Relaxed surfaces of CdMg3Te4 (P-43m)

Miller indices refer to the conventional cell with roughly a = 6.4 Å. A slab's termination, or an adsorbate's site, needn't be the most stable one. Unless it was free, the lattice is the bulk crystal's, which may come from another functional.

A (211) slab (4 Cd, 12 Mg and 16 Te atoms), relaxed in r2SCAN+rVV10 with the first 12 atoms held:
32
Lattice="9.1344 0 0 0 11.1873 0 0 0 24.9431" pbc="T T F"
Cd 0 7.458 11.161
Mg 4.567 7.458 11.161
Te 4.567 10.244 11.192
Te 0 10.288 11.161
Mg 2.284 0 12.479
Mg 6.851 0 12.479
Te 2.257 2.786 12.464
Te 6.878 2.786 12.464
Mg 0 3.729 13.798
Cd 4.567 3.729 13.798
Te 0 6.515 13.829
Te 4.567 6.559 13.798
Te 2.203 10.615 7.197
Te 4.634 3.31 8.428
Te 9.07 3.251 8.414
Mg 0.352 0.68 8.774
Cd 4.048 0.742 8.816
Mg 2.267 9.202 9.433
Te 6.831 6.812 9.749
Mg 2.261 3.757 9.793
Te 2.324 6.584 9.808
Mg 6.878 4.049 9.913
Mg 2.278 7.562 14.791
Te 6.803 10.161 15.037
Te 2.257 10.294 15.161
Mg 6.85 7.293 15.359
Mg 4.616 0.446 15.825
Cd 8.978 0.528 15.781
Te 4.381 2.989 16.525
Te 0.154 3.083 16.506
Mg 6.807 4.161 17.103
Te 6.876 6.679 17.908

A (100) slab (2 Cd, 6 Mg and 8 Te atoms), relaxed in r2SCAN+rVV10 with the first 6 atoms held:
16
Lattice="6.459 0 0 0 6.459 0 0 0 27.298" pbc="T T F"
Te 4.825 1.634 12.015
Te 1.634 4.825 12.015
Cd 0 0 13.649
Mg 3.229 3.229 13.649
Te 1.634 1.634 15.283
Te 4.825 4.825 15.283
Cd 0 0 8.667
Te 1.856 1.856 8.766
Te 4.603 4.603 8.766
Mg 3.229 0 10.401
Mg 0 3.229 10.401
Mg 3.229 0 16.958
Mg 0 3.229 16.958
Mg 3.229 3.229 17.628
Te 4.988 1.471 18.484
Te 1.471 4.988 18.484

A (110) slab (5 Cd, 15 Mg and 20 Te atoms), relaxed in r2SCAN+rVV10 with the first 16 atoms held:
40
Lattice="6.459 0 0 0 9.1344 0 0 0 34.9593" pbc="T T F"
Mg 0 0 14.068
Te 4.825 2.257 14.068
Cd 0 4.567 14.068
Te 4.825 6.878 14.068
Te 1.634 0 16.324
Mg 3.229 2.284 16.351
Te 1.634 4.567 16.378
Mg 3.229 6.851 16.351
Cd 0 0 18.635
Te 4.825 2.311 18.635
Mg 0 4.567 18.635
Te 4.825 6.824 18.635
Te 1.634 0 20.946
Mg 3.229 2.284 20.919
Te 1.634 4.567 20.892
Mg 3.229 6.851 20.919
Te 1.479 0 6.973
Te 1.445 4.567 7.052
Mg 2.751 2.282 7.737
Mg 2.751 6.852 7.737
Cd 0.04 0 9.376
Mg 6.448 4.567 9.398
Te 4.822 2.297 9.537
Te 4.822 6.838 9.537
Te 1.595 4.567 11.721
Te 1.601 0 11.778
Mg 3.208 2.286 11.814
Mg 3.208 6.849 11.814
Mg 6.434 0 23.168
Te 4.79 2.258 23.236
Cd 6.435 4.567 23.17
Te 4.79 6.876 23.236
Te 1.636 0 25.408
Te 1.632 4.567 25.475
Mg 3.235 2.284 25.592
Mg 3.235 6.85 25.592
Cd 5.959 0 27.184
Mg 5.991 4.567 27.228
Te 4.662 2.305 27.956
Te 4.662 6.829 27.956
